Relaxed structures from a DFT study of the reaction SiH3(g) + Cl* → SiH3Cl(g) (abstraction by a radical) at a surface Ge atom on Cl-covered Ge(001)-2×1

They can include metastable forms and reference structures, such as a clean host or a free molecule. Learned potentials proposed many of the starting structures, and made any amorphous part.

A slab (Cl16Ge112H35Si, net moment 0.9 μB), relaxed in r2SCAN+rVV10 with the first 64 atoms held:
164
Lattice="16.001 0 0 0 16.001 0 0 0 30" pbc="T T F"
H 2 0.829 6
H 6 0.829 6
H 10.001 0.829 6
H 14.001 0.829 6
H 2 3.171 6
H 6 3.171 6
H 10.001 3.171 6
H 14.001 3.171 6
H 2 4.829 6
H 6 4.829 6
H 10.001 4.829 6
H 14.001 4.829 6
H 2 7.171 6
H 6 7.171 6
H 10.001 7.171 6
H 14.001 7.171 6
H 2 8.83 6
H 6 8.83 6
H 10.001 8.83 6
H 14.001 8.83 6
H 2 11.172 6
H 6 11.172 6
H 10.001 11.172 6
H 14.001 11.172 6
H 2 12.83 6
H 6 12.83 6
H 10.001 12.83 6
H 14.001 12.83 6
H 2 15.172 6
H 6 15.172 6
H 10.001 15.172 6
H 14.001 15.172 6
Ge 2 2 7
Ge 6 2 7
Ge 10.001 2 7
Ge 14.001 2 7
Ge 2 6 7
Ge 6 6 7
Ge 10.001 6 7
Ge 14.001 6 7
Ge 2 10.001 7
Ge 6 10.001 7
Ge 10.001 10.001 7
Ge 14.001 10.001 7
Ge 2 14.001 7
Ge 6 14.001 7
Ge 10.001 14.001 7
Ge 14.001 14.001 7
Ge 0 2 8.414
Ge 4 2 8.414
Ge 8.001 2 8.414
Ge 12.001 2 8.414
Ge 0 6 8.414
Ge 4 6 8.414
Ge 8.001 6 8.414
Ge 12.001 6 8.414
Ge 0 10.001 8.414
Ge 4 10.001 8.414
Ge 8.001 10.001 8.414
Ge 12.001 10.001 8.414
Ge 0 14.001 8.414
Ge 4 14.001 8.414
Ge 8.001 14.001 8.414
Ge 12.001 14.001 8.414
Ge 4.027 0.001 9.828
Ge 7.973 -0.001 9.828
Ge 12.026 0.001 9.827
Ge 15.976 -0.001 9.827
Ge 4.029 4.001 9.825
Ge 7.972 4 9.825
Ge 12.024 3.999 9.821
Ge 15.977 3.998 9.821
Ge 4.025 8.001 9.822
Ge 7.976 8 9.822
Ge 12.028 8.001 9.821
Ge 15.974 8 9.821
Ge 4.029 12.002 9.825
Ge 7.972 12 9.825
Ge 12.024 12.003 9.821
Ge 15.978 12.001 9.821
Ge 2.001 -0.001 11.173
Ge 9.999 0.001 11.173
Ge 2.002 3.992 11.166
Ge 9.998 3.991 11.166
Ge 1.999 8 11.164
Ge 10.002 8.002 11.164
Ge 2.003 12.009 11.166
Ge 9.998 12.009 11.167
Ge 6 0 11.311
Ge 14.001 0 11.305
Ge 6 3.998 11.309
Ge 14 3.983 11.288
Ge 6 8.001 11.295
Ge 14.001 8 11.297
Ge 6 12.004 11.309
Ge 14.001 12.017 11.288
Ge 1.994 5.997 12.543
Ge 10.008 5.998 12.54
Ge 1.995 10.002 12.542
Ge 10.005 10.003 12.545
Ge 2 1.999 12.559
Ge 9.999 2 12.56
Ge 2.002 14.001 12.56
Ge 10 14.002 12.559
Ge 14.001 5.982 12.731
Ge 14.001 10.018 12.731
Ge 5.999 2.001 12.776
Ge 14.001 1.998 12.767
Ge 6.001 6.009 12.762
Ge 5.999 9.993 12.763
Ge 6.001 14 12.777
Ge 14.001 14.003 12.767
Ge 0.085 1.994 14.096
Ge 3.911 1.997 14.103
Ge 8.086 1.994 14.105
Ge 11.916 1.995 14.097
Ge 0.068 5.966 14.066
Ge 3.91 5.979 14.092
Ge 8.093 5.975 14.089
Ge 11.932 5.968 14.065
Ge 0.069 10.033 14.064
Ge 3.909 10.026 14.094
Ge 8.088 10.023 14.095
Ge 11.932 10.034 14.067
Ge 0.085 14.006 14.096
Ge 3.913 14.008 14.105
Ge 8.09 14.005 14.103
Ge 11.916 14.007 14.095
Ge 3.126 8.002 15.229
Ge 8.874 7.998 15.228
Ge 0.632 8 15.288
Ge 11.368 8 15.289
Ge 0.739 -0.001 15.357
Ge 3.247 0.002 15.364
Ge 8.753 -0.001 15.364
Ge 11.262 0 15.358
Ge 0.731 3.992 15.358
Ge 3.239 3.993 15.357
Ge 8.761 3.991 15.357
Ge 11.269 3.993 15.357
Ge 0.73 12.008 15.357
Ge 3.237 12.012 15.358
Ge 8.763 12.009 15.357
Ge 11.27 12.01 15.357
H 6.001 6.778 16.585
H 6.003 9.296 16.728
Cl 12.015 7.999 17.345
Cl 15.981 8.002 17.343
Cl 3.993 0.004 17.385
Cl 12.008 0 17.378
Cl 15.992 0.001 17.376
Cl 12.009 4.024 17.378
Cl 15.995 4.022 17.38
Cl 4.004 4.063 17.378
Cl 7.994 4.065 17.378
Si 6.004 7.994 17.416
Cl 3.998 11.942 17.381
Cl 8 11.944 17.38
Cl 12.009 11.978 17.379
Cl 15.991 11.977 17.378
Cl 8.007 15.999 17.385
Cl 3.624 7.991 17.465
Cl 8.377 7.988 17.467
H 6.001 7.91 18.88

A slab (Cl15Ge112H32, net moment 1 μB), relaxed in r2SCAN+rVV10 with the first 64 atoms held:
159
Lattice="16.001 0 0 0 16.001 0 0 0 30" pbc="T T F"
H 2 0.829 6
H 6 0.829 6
H 10.001 0.829 6
H 14.001 0.829 6
H 2 3.171 6
H 6 3.171 6
H 10.001 3.171 6
H 14.001 3.171 6
H 2 4.829 6
H 6 4.829 6
H 10.001 4.829 6
H 14.001 4.829 6
H 2 7.171 6
H 6 7.171 6
H 10.001 7.171 6
H 14.001 7.171 6
H 2 8.83 6
H 6 8.83 6
H 10.001 8.83 6
H 14.001 8.83 6
H 2 11.172 6
H 6 11.172 6
H 10.001 11.172 6
H 14.001 11.172 6
H 2 12.83 6
H 6 12.83 6
H 10.001 12.83 6
H 14.001 12.83 6
H 2 15.172 6
H 6 15.172 6
H 10.001 15.172 6
H 14.001 15.172 6
Ge 2 2 7
Ge 6 2 7
Ge 10.001 2 7
Ge 14.001 2 7
Ge 2 6 7
Ge 6 6 7
Ge 10.001 6 7
Ge 14.001 6 7
Ge 2 10.001 7
Ge 6 10.001 7
Ge 10.001 10.001 7
Ge 14.001 10.001 7
Ge 2 14.001 7
Ge 6 14.001 7
Ge 10.001 14.001 7
Ge 14.001 14.001 7
Ge 0 2 8.414
Ge 4 2 8.414
Ge 8.001 2 8.414
Ge 12.001 2 8.414
Ge 0 6 8.414
Ge 4 6 8.414
Ge 8.001 6 8.414
Ge 12.001 6 8.414
Ge 0 10.001 8.414
Ge 4 10.001 8.414
Ge 8.001 10.001 8.414
Ge 12.001 10.001 8.414
Ge 0 14.001 8.414
Ge 4 14.001 8.414
Ge 8.001 14.001 8.414
Ge 12.001 14.001 8.414
Ge 4.027 0 9.822
Ge 7.972 0 9.822
Ge 12.027 0 9.823
Ge 15.973 0 9.823
Ge 4.029 4.001 9.824
Ge 7.975 4 9.823
Ge 12.028 4.001 9.825
Ge 15.973 4 9.822
Ge 4.028 8 9.821
Ge 7.973 8.001 9.822
Ge 12.03 8 9.822
Ge 15.973 8.001 9.822
Ge 4.029 12 9.824
Ge 7.975 12.001 9.823
Ge 12.028 11.999 9.824
Ge 15.973 12.001 9.822
Ge 2 0 11.159
Ge 9.999 0 11.159
Ge 2 4 11.159
Ge 9.999 4 11.164
Ge 2 8.001 11.158
Ge 10.002 8 11.156
Ge 2 12.002 11.159
Ge 9.999 12 11.164
Ge 5.999 0 11.308
Ge 14.001 0 11.31
Ge 6.003 4.001 11.31
Ge 14.002 4.001 11.31
Ge 5.999 8.001 11.307
Ge 14.002 8 11.309
Ge 6.003 12 11.31
Ge 14.002 12 11.31
Ge 1.999 2 12.535
Ge 9.998 1.998 12.537
Ge 1.999 6 12.533
Ge 10.006 6.008 12.538
Ge 1.999 10.001 12.533
Ge 10.007 9.992 12.537
Ge 1.999 14.001 12.536
Ge 9.998 14.002 12.536
Ge 6 1.999 12.765
Ge 14 2 12.766
Ge 6.008 6.003 12.765
Ge 14.001 6.002 12.767
Ge 6.008 9.998 12.765
Ge 14.001 9.999 12.767
Ge 6.001 14.002 12.765
Ge 14 14.001 12.766
Ge 0.089 2 14.079
Ge 3.911 2 14.078
Ge 8.087 2.001 14.082
Ge 11.91 2 14.078
Ge 0.091 6.002 14.081
Ge 3.914 5.998 14.07
Ge 8.093 6.038 14.085
Ge 11.913 6.005 14.083
Ge 0.091 9.998 14.081
Ge 3.914 10.004 14.07
Ge 8.093 9.964 14.084
Ge 11.914 9.996 14.083
Ge 0.089 14.001 14.079
Ge 3.911 14.001 14.078
Ge 8.088 14.002 14.081
Ge 11.91 14.001 14.078
Ge 0.74 0 15.335
Ge 3.261 0 15.334
Ge 8.74 0 15.337
Ge 11.262 0.001 15.334
Ge 0.74 4 15.334
Ge 3.261 4.002 15.331
Ge 8.735 4.016 15.313
Ge 11.256 4.002 15.328
Ge 0.75 8 15.338
Ge 3.271 8.001 15.32
Ge 11.242 8.001 15.338
Ge 0.74 12 15.334
Ge 3.262 12 15.331
Ge 8.735 11.985 15.312
Ge 11.256 12 15.328
Ge 8.712 8.002 15.427
Cl 8.001 4.055 17.34
Cl 4.05 8 17.33
Cl 12.075 8.003 17.329
Cl 8 11.944 17.338
Cl 0.002 0 17.354
Cl 4.001 0 17.353
Cl 8.004 -0.002 17.359
Cl 12.003 0.001 17.354
Cl 0.003 4 17.354
Cl 3.999 4.004 17.352
Cl 11.983 3.998 17.352
Cl 0.033 8 17.365
Cl 0.003 12 17.355
Cl 4 11.999 17.352
Cl 11.983 12.002 17.352
